Relaxed surfaces of La2ZnCoB (P4/nmm)

Miller indices refer to the conventional cell with roughly a = 3.7 Å, c = 15.5 Å. A slab's termination, or an adsorbate's site, needn't be the most stable one. Unless it was free, the lattice is the bulk crystal's, which may come from another functional.

A (001) slab (2 B, 2 Co, 4 La and 2 Zn atoms, net moment 1.5 μB), relaxed in r2SCAN+rVV10:
10
Lattice="3.6134 0 0 0 3.6134 0 0 0 28.4557" pbc="T T F"
La 0.903 0.903 7.831
Zn 2.71 2.71 9.628
La 0.903 0.903 11.774
B 2.71 2.71 13.372
Co 2.71 0.903 14.228
Co 0.903 2.71 14.228
B 0.903 0.903 15.083
La 2.71 2.71 16.681
Zn 0.903 0.903 18.828
La 2.71 2.71 20.625

A (103) slab (8 B, 8 Co, 16 La and 8 Zn atoms, net moment 3.7 μB), relaxed in r2SCAN+rVV10:
40
Lattice="3.6134 0 0 0 18.7956 0 0 0 26.9557" pbc="T T F"
B 0.903 11.776 8.177
La 2.71 9.36 8.474
La 2.71 4.012 8.553
Zn 0.903 6.586 8.696
Co 2.71 12.076 8.669
La 0.903 0.72 8.947
La 0.903 14.152 9.504
Zn 2.71 16.988 9.493
Co 0.903 11.202 10.099
B 2.71 11.85 10.595
B 0.903 9.38 10.841
Zn 0.903 4.272 11.045
La 2.71 7.034 11.258
Co 2.71 10.051 11.418
La 2.71 1.805 12.021
La 0.903 17.279 11.969
Zn 2.71 14.687 12.246
Co 0.903 8.937 12.785
La 0.903 12.009 12.979
B 2.71 9.599 13.323
B 0.903 7.152 13.633
La 2.71 4.743 13.976
Co 2.71 7.814 14.17
Zn 0.903 2.065 14.709
La 0.903 14.946 14.935
La 2.71 18.268 14.987
Co 0.903 6.7 15.538
La 0.903 9.717 15.698
Zn 2.71 12.48 15.911
B 2.71 7.371 16.115
B 0.903 4.902 16.361
Co 2.71 5.549 16.857
La 2.71 2.599 17.452
Zn 0.903 18.559 17.463
La 2.71 16.031 18.009
Co 0.903 4.676 18.286
Zn 2.71 10.166 18.26
La 0.903 12.739 18.403
La 0.903 7.391 18.482
B 2.71 4.976 18.779

A (103) slab (12 B, 12 Co, 24 La and 12 Zn atoms, net moment 4.2 μB), relaxed in r2SCAN+rVV10:
60
Lattice="3.6134 0 0 0 18.7956 0 0 0 32.8594" pbc="T T F"
B 0.903 11.776 8.219
La 0.903 0.701 8.617
La 2.71 4.146 8.588
La 2.71 9.364 8.586
Co 2.71 12.092 8.698
Zn 0.903 6.659 8.893
Zn 2.71 17.041 9.307
La 0.903 14.199 9.482
Co 0.903 11.256 10.157
B 2.71 11.91 10.621
B 0.903 9.468 10.986
Zn 0.903 4.499 11.116
La 2.71 7.159 11.468
Co 2.71 10.153 11.535
La 2.71 1.894 11.663
La 0.903 17.419 11.775
Zn 2.71 14.848 12.218
Co 0.903 9.088 12.954
La 0.903 12.148 12.964
B 2.71 9.761 13.471
B 0.903 7.31 13.83
La 2.71 4.928 14.129
Zn 0.903 2.093 14.265
Co 2.71 7.989 14.368
La 2.71 18.363 14.732
La 0.903 15.209 14.864
Zn 2.71 12.726 15.638
Co 0.903 6.862 15.751
La 0.903 9.909 15.872
B 2.71 7.524 16.298
B 0.903 5.059 16.562
La 2.71 2.674 16.988
Co 2.71 5.722 17.109
Zn 0.903 18.653 17.221
La 2.71 16.17 17.995
La 0.903 13.016 18.127
Co 0.903 4.594 18.491
Zn 2.71 10.49 18.595
La 0.903 7.656 18.73
B 2.71 5.274 19.029
B 0.903 2.823 19.389
La 2.71 0.436 19.896
Co 2.71 3.495 19.905
Zn 0.903 16.531 20.641
La 2.71 13.96 21.084
La 0.903 10.69 21.197
Co 0.903 2.431 21.325
La 0.903 5.424 21.391
Zn 2.71 8.085 21.744
B 2.71 3.116 21.873
B 0.903 0.673 22.238
Co 2.71 1.328 22.702
La 2.71 17.18 23.378
Zn 0.903 14.338 23.552
Zn 2.71 5.925 23.966
Co 0.903 0.491 24.161
La 2.71 11.882 24.243
La 0.903 3.22 24.273
La 0.903 8.438 24.271
B 2.71 0.808 24.64

A (111) slab (10 B, 10 Co, 20 La and 10 Zn atoms, net moment 0.3 μB), relaxed in r2SCAN+rVV10:
50
Lattice="5.1101 0 0 2.555 15.5658 0 0 0 27.9619" pbc="T T F"
La 2.555 1.683 7.835
B 5.11 0.695 8.245
La 2.555 5.47 8.423
Zn 5.11 3.536 8.496
La 5.11 8.518 8.963
Co 3.76 15.09 9.13
Co 6.46 15.09 9.13
La 5.11 12.644 9.294
Zn 2.555 10.148 9.489
B 2.555 13.888 10.113
B 5.11 15.522 10.459
Zn 2.555 3.545 10.74
La 5.11 1.562 10.868
La 5.11 5.409 11.118
La 2.555 7.593 11.412
Co 3.829 14.403 11.531
Co 6.391 14.403 11.531
Zn 5.11 9.68 11.722
La 2.555 11.703 12.156
B 5.11 13.324 12.558
B 2.555 14.993 12.941
La 2.555 0.953 13.238
Zn 5.11 3.039 13.739
La 2.555 4.716 13.837
Co 3.829 13.888 13.981
Co 6.391 13.888 13.981
La 5.11 7.495 14.125
Zn 2.555 9.172 14.223
La 5.11 11.257 14.724
B 2.555 12.784 15.021
B 5.11 14.452 15.403
La 5.11 0.508 15.806
Zn 2.555 2.531 16.239
Co 3.829 13.373 16.431
Co 6.391 13.373 16.431
La 5.11 4.618 16.55
La 2.555 6.801 16.844
La 2.555 10.648 17.094
Zn 5.11 8.665 17.221
B 5.11 12.255 17.503
B 2.555 13.888 17.849
Zn 5.11 2.062 18.473
La 5.11 15.132 18.667
Co 3.76 12.686 18.832
Co 6.46 12.686 18.832
La 2.555 3.692 18.998
La 5.11 6.741 19.539
Zn 2.555 8.674 19.466
B 2.555 11.516 19.717
La 5.11 10.527 20.127

A (110) slab (10 B, 10 Co, 20 La and 10 Zn atoms, net moment 3.8 μB), relaxed in r2SCAN+rVV10 with the first 20 atoms held:
50
Lattice="5.1101 0 0 0 15.3547 0 0 0 27.1377" pbc="T T F"
Co 1.278 0 11.653
Co 3.833 0 11.653
B 2.555 0.853 12.93
La 0 2.447 12.93
Zn 2.555 4.542 12.93
La 0 6.408 12.93
La 2.555 8.947 12.93
Zn 0 10.812 12.93
La 2.555 12.907 12.93
B 0 14.502 12.93
Co 1.278 0 14.208
Co 3.833 0 14.208
B 0 0.853 15.485
La 2.555 2.447 15.485
Zn 0 4.542 15.485
La 2.555 6.408 15.485
La 0 8.947 15.485
Zn 2.555 10.812 15.485
La 0 12.907 15.485
B 2.555 14.502 15.485
La 0 6.21 7.58
La 2.555 9.144 7.58
La 0 2.188 7.701
La 2.555 13.167 7.701
Zn 2.555 4.393 7.878
Zn 0 10.961 7.878
B 2.555 1.03 8.181
B 0 14.325 8.181
Co 1.278 0 9.154
Co 3.833 0 9.154
Zn 0 4.557 10.129
Zn 2.555 10.798 10.129
La 2.555 6.491 10.229
La 0 8.864 10.229
B 0 0.926 10.403
B 2.555 14.428 10.403
La 2.555 2.546 10.461
La 0 12.809 10.461
Co 1.278 0 16.716
Co 3.833 0 16.716
Zn 2.555 4.44 17.914
Zn 0 10.914 17.914
B 2.555 0.779 18.006
B 0 14.576 18.006
La 0 6.159 18.079
La 2.555 9.196 18.079
La 0 2.175 18.565
La 2.555 13.18 18.565
Co 1.278 0 19.243
Co 3.833 0 19.243

A (106) slab (10 B, 10 Co, 20 La and 10 Zn atoms, net moment 4.1 μB), relaxed in r2SCAN+rVV10 with the first 22 atoms held:
50
Lattice="3.6134 0 0 0 26.5669 0 0 0 29.2311" pbc="T T F"
Zn 0.903 26.181 12.475
Zn 2.71 15.186 12.579
Co 0.903 6.663 13.049
La 2.71 2.3 13.14
La 0.903 17.738 13.057
B 0.903 4.695 13.397
B 2.71 7.156 13.745
La 0.903 9.552 14.002
Co 2.71 5.188 14.093
La 2.71 20.68 14.085
Zn 0.903 23.233 14.563
Zn 2.71 12.237 14.668
Co 0.903 3.714 15.138
La 0.903 14.79 15.146
La 2.71 25.918 15.229
B 0.903 1.747 15.486
B 2.71 4.207 15.834
La 0.903 6.603 16.091
Co 2.71 2.24 16.182
La 2.71 17.731 16.174
Zn 0.903 20.284 16.652
Zn 2.71 9.288 16.756
La 2.71 3.368 7.905
Zn 0.903 5.771 8.497
La 2.71 8.392 9.01
B 0.903 10.838 9.502
La 2.71 0.095 10.004
Co 2.71 10.943 10.053
Zn 0.903 2.591 10.293
La 2.71 5.253 11.092
Co 0.903 9.594 11.076
B 0.903 7.615 11.264
La 0.903 12.553 11.674
B 2.71 10.046 11.751
Co 2.71 8.095 12.013
La 2.71 23.623 12.08
Co 0.903 0.808 17.218
La 0.903 11.846 17.151
B 0.903 25.423 17.48
La 2.71 22.917 17.557
B 2.71 1.288 17.967
La 0.903 3.65 18.139
Co 2.71 25.876 18.155
Zn 2.71 6.311 18.938
La 0.903 8.807 19.227
Co 0.903 24.526 19.178
B 2.71 24.631 19.729
La 0.903 0.511 20.221
Zn 2.71 3.131 20.734
La 0.903 5.535 21.326

A (104) slab (8 B, 8 Co, 16 La and 8 Zn atoms, net moment 3.4 μB), relaxed in r2SCAN+rVV10 with the first 12 atoms held:
40
Lattice="3.6134 0 0 0 21.0872 0 0 0 26.0184" pbc="T T F"
Co 2.71 8.085 11.036
Co 0.903 6.846 12.351
La 0.903 9.867 12.713
Zn 2.71 12.631 12.834
La 0.903 15.227 12.797
B 2.71 7.468 12.936
B 0.903 4.987 13.082
La 2.71 18.314 13.222
Zn 0.903 20.911 13.185
La 2.71 2.588 13.305
Co 2.71 5.608 13.667
Co 0.903 4.37 14.982
La 2.71 2.602 7.877
La 2.71 7.794 8.044
Zn 0.903 5.092 8.053
B 0.903 10.289 8.052
Co 2.71 10.492 8.572
Co 0.903 9.377 9.847
La 0.903 12.396 9.861
La 0.903 17.646 9.902
Zn 2.71 15.164 10.3
Zn 0.903 2.39 10.389
B 0.903 7.472 10.412
B 2.71 9.964 10.421
La 2.71 20.918 10.645
La 2.71 5.118 10.69
La 0.903 7.336 15.328
La 0.903 12.623 15.374
B 0.903 2.491 15.597
B 2.71 4.982 15.606
Zn 2.71 10.065 15.63
Zn 0.903 18.378 15.718
La 2.71 15.896 16.117
La 2.71 0.059 16.157
Co 2.71 3.078 16.172
Co 0.903 1.962 17.446
B 2.71 2.166 17.966
La 0.903 4.661 17.974
Zn 2.71 7.363 17.965
La 0.903 9.852 18.141

A (105) slab (10 B, 10 Co, 20 La and 10 Zn atoms, net moment 2.9 μB), relaxed in r2SCAN+rVV10 with the first 20 atoms held:
50
Lattice="3.6134 0 0 0 23.7103 0 0 0 28.9154" pbc="T T F"
La 2.71 21.933 12.5
Co 0.903 7.879 12.703
Zn 0.903 0.807 12.751
La 2.71 3.54 13.178
B 0.903 5.949 13.223
B 2.71 8.431 13.353
La 0.903 10.84 13.398
Zn 2.71 13.574 13.824
Co 2.71 6.502 13.873
La 0.903 16.158 14.075
La 2.71 19.179 14.84
Co 0.903 5.125 15.043
Zn 0.903 21.764 15.091
La 2.71 0.787 15.518
B 0.903 3.196 15.563
B 2.71 5.678 15.693
La 0.903 8.087 15.738
Co 2.71 3.749 16.213
Zn 2.71 10.82 16.164
La 0.903 13.405 16.415
La 2.71 4.126 7.922
Zn 0.903 6.6 8.246
La 2.71 9.269 8.538
B 0.903 11.753 8.823
Co 2.71 11.898 9.359
La 2.71 0.958 10.231
Zn 0.903 3.495 10.35
Co 0.903 10.636 10.49
B 0.903 8.678 10.845
La 2.71 6.296 10.878
La 0.903 13.644 10.862
B 2.71 11.151 11.128
La 0.903 18.868 11.425
Co 2.71 9.22 11.549
Zn 2.71 16.361 11.583
Zn 0.903 18.976 17.333
Co 0.903 2.407 17.366
La 2.71 16.469 17.49
B 0.903 0.476 17.788
La 0.903 5.331 18.037
B 2.71 2.949 18.07
La 2.71 21.694 18.054
Co 2.71 0.991 18.426
Zn 2.71 8.132 18.565
La 0.903 10.669 18.685
Co 0.903 23.439 19.557
B 2.71 23.584 20.092
La 0.903 2.358 20.377
Zn 2.71 5.027 20.67
La 0.903 7.501 20.993

A (112) slab (10 B, 10 Co, 20 La and 10 Zn atoms, net moment 3.9 μB), relaxed in r2SCAN+rVV10:
50
Lattice="5.1101 0 0 0 16.1827 0 0 0 27.2228" pbc="T T F"
La 2.555 8.695 7.793
La 2.555 1.11 8.059
B 0 0.161 8.394
Zn 0 10.151 8.538
La 2.555 12.596 8.743
Zn 0 2.733 9.026
Co 1.201 15.007 9.047
Co 3.909 15.007 9.047
La 2.555 4.762 9.164
B 0 13.64 9.801
La 0 7.284 9.951
B 2.555 15.183 10.43
Zn 2.555 9.204 10.723
La 0 0.489 11.132
Zn 2.555 2.447 11.175
Co 1.276 13.89 11.287
Co 3.834 13.89 11.287
La 0 11.131 11.44
La 0 4.054 11.955
B 2.555 12.641 12.114
La 2.555 6.58 12.636
B 0 14.219 12.78
Zn 0 8.228 12.979
La 2.555 15.697 13.329
Co 1.278 12.955 13.611
Co 3.832 12.955 13.611
La 2.555 10.213 13.894
Zn 0 1.5 14.243
B 0 11.691 14.442
La 2.555 3.148 14.587
B 2.555 13.27 15.109
La 0 5.674 15.268
La 0 14.779 15.783
Co 1.276 12.021 15.936
Co 3.834 12.021 15.936
Zn 2.555 7.281 16.048
La 0 9.239 16.091
Zn 2.555 0.524 16.5
B 2.555 10.728 16.793
La 0 2.444 17.272
B 0 12.271 17.422
La 2.555 4.966 18.059
Zn 0 6.995 18.196
Co 1.201 10.904 18.176
Co 3.909 10.904 18.176
La 2.555 13.315 18.48
Zn 0 15.76 18.685
B 0 9.567 18.829
La 2.555 8.618 19.164
La 2.555 1.033 19.43

A (107) slab (12 B, 12 Co, 24 La and 12 Zn atoms, net moment 6.1 μB), relaxed in r2SCAN+rVV10 with the first 38 atoms held:
60
Lattice="3.6134 0 0 0 29.5895 0 0 0 31.2828" pbc="T T F"
B 2.71 9.183 12.152
Zn 0.903 28.25 12.227
Co 2.71 7.196 12.36
La 0.903 11.555 12.577
La 2.71 1.292 13.081
Co 0.903 5.651 13.298
Zn 2.71 14.186 13.43
La 2.71 22.649 13.445
B 0.903 3.664 13.506
B 2.71 6.094 14.027
La 0.903 16.698 14.087
Zn 0.903 25.162 14.102
Co 2.71 4.107 14.235
La 0.903 8.466 14.452
La 2.71 27.793 14.956
Co 0.903 2.563 15.173
Zn 2.71 11.097 15.305
La 2.71 19.56 15.32
B 0.903 0.575 15.381
B 2.71 3.005 15.902
La 0.903 13.61 15.963
Zn 0.903 22.073 15.977
Co 2.71 1.018 16.11
La 0.903 5.377 16.327
La 2.71 24.704 16.831
Co 0.903 29.063 17.048
Zn 2.71 8.008 17.181
La 2.71 16.472 17.195
B 0.903 27.076 17.256
La 0.903 10.521 17.838
B 2.71 29.506 17.777
Zn 0.903 18.984 17.852
Co 2.71 27.519 17.985
La 0.903 2.288 18.202
La 2.71 21.616 18.706
Co 0.903 25.974 18.923
Zn 2.71 4.92 19.056
B 0.903 23.987 19.131
La 2.71 2.758 7.927
Zn 0.903 5.122 8.696
La 2.71 7.704 9.383
La 2.71 28.931 9.784
B 0.903 10.146 10.038
Zn 0.903 1.806 10.257
Co 2.71 10.195 10.559
La 2.71 4.414 11.243
Co 0.903 8.754 11.49
B 0.903 6.759 11.591
La 2.71 25.784 11.641
La 0.903 7.387 19.642
B 2.71 26.411 19.692
Co 2.71 24.416 19.793
La 0.903 28.756 20.04
Co 0.903 22.976 20.724
Zn 2.71 1.775 21.026
B 2.71 23.024 21.244
La 0.903 4.24 21.498
La 0.903 25.466 21.899
Zn 2.71 28.048 22.587
La 0.903 0.823 23.355

A (109) slab (14 B, 14 Co, 28 La and 14 Zn atoms, net moment 6.2 μB), relaxed in r2SCAN+rVV10 with the first 40 atoms held:
70
Lattice="3.6134 0 0 0 35.9631 0 0 0 31.0858" pbc="T T F"
La 2.71 27.53 12.448
Co 2.71 5.739 12.843
B 2.71 7.737 12.843
La 2.71 35.756 12.944
Zn 2.71 15.847 13.094
Zn 0.903 29.96 13.364
La 0.903 10.051 13.513
B 0.903 2.107 13.614
Co 0.903 4.105 13.614
La 0.903 18.277 14.009
La 2.71 24.262 13.991
Co 2.71 2.471 14.386
B 2.71 4.469 14.386
La 2.71 32.488 14.487
Zn 2.71 12.58 14.637
Zn 0.903 26.693 14.907
La 0.903 6.784 15.056
Co 0.903 0.838 15.157
B 0.903 34.803 15.157
La 2.71 20.995 15.534
La 0.903 15.01 15.552
B 2.71 1.202 15.929
Co 2.71 35.167 15.929
La 2.71 29.221 16.03
Zn 2.71 9.312 16.179
Zn 0.903 23.425 16.449
La 0.903 3.516 16.599
B 0.903 31.535 16.7
Co 0.903 33.533 16.7
La 0.903 11.742 17.095
La 2.71 17.728 17.077
Co 2.71 31.9 17.471
B 2.71 33.898 17.471
La 2.71 25.953 17.572
Zn 2.71 6.045 17.722
Zn 0.903 20.158 17.992
La 0.903 0.249 18.142
B 0.903 28.268 18.243
Co 0.903 30.266 18.243
La 0.903 8.475 18.638
La 2.71 1.514 7.894
La 2.71 9.849 8.505
Zn 0.903 3.773 8.901
B 0.903 12.093 9.312
La 2.71 34.194 9.399
La 2.71 6.352 9.861
Co 2.71 12.11 9.881
Zn 0.903 0.621 10.222
B 0.903 8.612 10.467
Co 0.903 10.613 10.685
La 2.71 30.762 10.994
Co 2.71 8.968 11.313
La 2.71 3.08 11.438
B 2.71 10.951 11.433
Zn 0.903 33.181 11.72
La 0.903 13.408 11.769
B 0.903 5.38 12.054
Co 0.903 7.355 12.06
Co 2.71 28.625 18.943
B 2.71 30.617 19.05
Zn 2.71 2.863 19.371
La 0.903 32.908 19.636
Co 0.903 27.101 19.73
La 0.903 5.309 20.097
B 2.71 27.103 20.255
Zn 2.71 35.339 20.883
La 0.903 29.458 21.155
La 0.903 1.747 21.635
Zn 2.71 31.968 22.111
La 0.903 34.23 23.145

A (116) slab (12 B, 12 Co, 24 La and 12 Zn atoms, net moment 5.3 μB), relaxed in r2SCAN+rVV10 with the first 22 atoms held:
60
Lattice="5.1101 0 0 0 21.6975 0 0 0 26.331" pbc="T T F"
La 2.555 9.89 11.278
La 0 2.816 11.436
Zn 0 21.225 11.764
B 2.555 6.957 11.96
Co 1.278 5.45 12.261
Co 3.833 5.45 12.261
La 0 14.498 12.269
La 0 18.1 12.254
B 2.555 3.944 12.563
Zn 0 11.373 12.759
La 0 8.085 13.087
La 2.555 1.01 13.244
Zn 2.555 19.42 13.572
B 0 5.151 13.768
Co 1.278 3.645 14.07
Co 3.833 3.645 14.07
La 2.555 12.693 14.077
La 2.555 16.295 14.062
B 0 2.139 14.371
Zn 2.555 9.567 14.567
La 2.555 6.28 14.895
La 0 20.903 15.053
La 0 7.048 7.763
Zn 0 3.428 8.355
La 0 18.124 8.542
La 0 0.335 8.577
B 2.555 10.563 8.614
Co 1.343 9.122 8.809
Co 3.767 9.122 8.809
B 2.555 7.586 9.009
La 0 11.753 9.102
Zn 0 15.002 9.248
La 2.555 4.693 9.57
Zn 2.555 1.563 9.71
B 0 8.796 10.203
La 2.555 16.307 10.266
La 2.555 20.108 10.433
Co 1.273 7.24 10.49
Co 3.837 7.24 10.49
B 0 5.76 10.754
Zn 2.555 13.181 10.766
B 2.555 3.336 15.577
Zn 0 17.611 15.565
Co 1.282 1.855 15.841
Co 3.828 1.855 15.841
La 0 10.685 15.898
B 2.555 0.299 16.128
La 0 14.486 16.065
Zn 0 7.532 16.62
La 0 4.402 16.761
Zn 2.555 15.791 17.083
La 2.555 19.04 17.229
B 0 1.509 17.322
Co 1.212 21.671 17.522
Co 3.898 21.671 17.522
B 0 20.23 17.717
La 2.555 8.76 17.754
La 2.555 12.669 17.789
Zn 2.555 5.667 17.976
La 2.555 2.047 18.568

A (102) slab (8 B, 8 Co, 16 La and 8 Zn atoms, net moment 1.9 μB), relaxed in r2SCAN+rVV10 with the first 14 atoms held:
40
Lattice="3.6134 0 0 0 16.9703 0 0 0 28.5402" pbc="T T F"
La 2.71 8.986 12.045
La 0.903 14.184 12.495
Zn 0.903 6.321 12.788
Co 0.903 11.2 13.087
B 2.71 11.972 13.451
La 2.71 3.863 13.628
La 0.903 0.797 14.181
B 0.903 9.659 14.359
Co 2.71 10.431 14.722
Zn 2.71 15.31 15.022
La 2.71 7.447 15.315
La 0.903 12.645 15.764
Zn 0.903 4.782 16.057
Co 0.903 9.661 16.357
B 0.903 13.111 7.945
Zn 2.71 2.279 8.415
Co 2.71 13.485 8.378
La 2.71 10.727 8.747
La 0.903 15.653 8.968
Zn 0.903 8.091 9.58
Co 0.903 12.808 9.936
La 2.71 5.55 10.177
B 2.71 13.546 10.296
La 0.903 2.159 10.836
B 0.903 11.178 11.073
Co 2.71 11.958 11.486
Zn 2.71 16.707 11.672
B 2.71 10.434 16.743
La 2.71 2.24 16.816
B 0.903 8.088 17.532
La 0.903 16.084 17.653
Co 2.71 8.798 17.893
Zn 2.71 13.47 18.402
La 2.71 5.921 18.879
Zn 0.903 3.242 19.103
La 0.903 10.861 19.125
Co 0.903 8.127 19.443
B 2.71 8.483 19.88
La 2.71 1.128 20.38
La 0.903 14.731 20.517
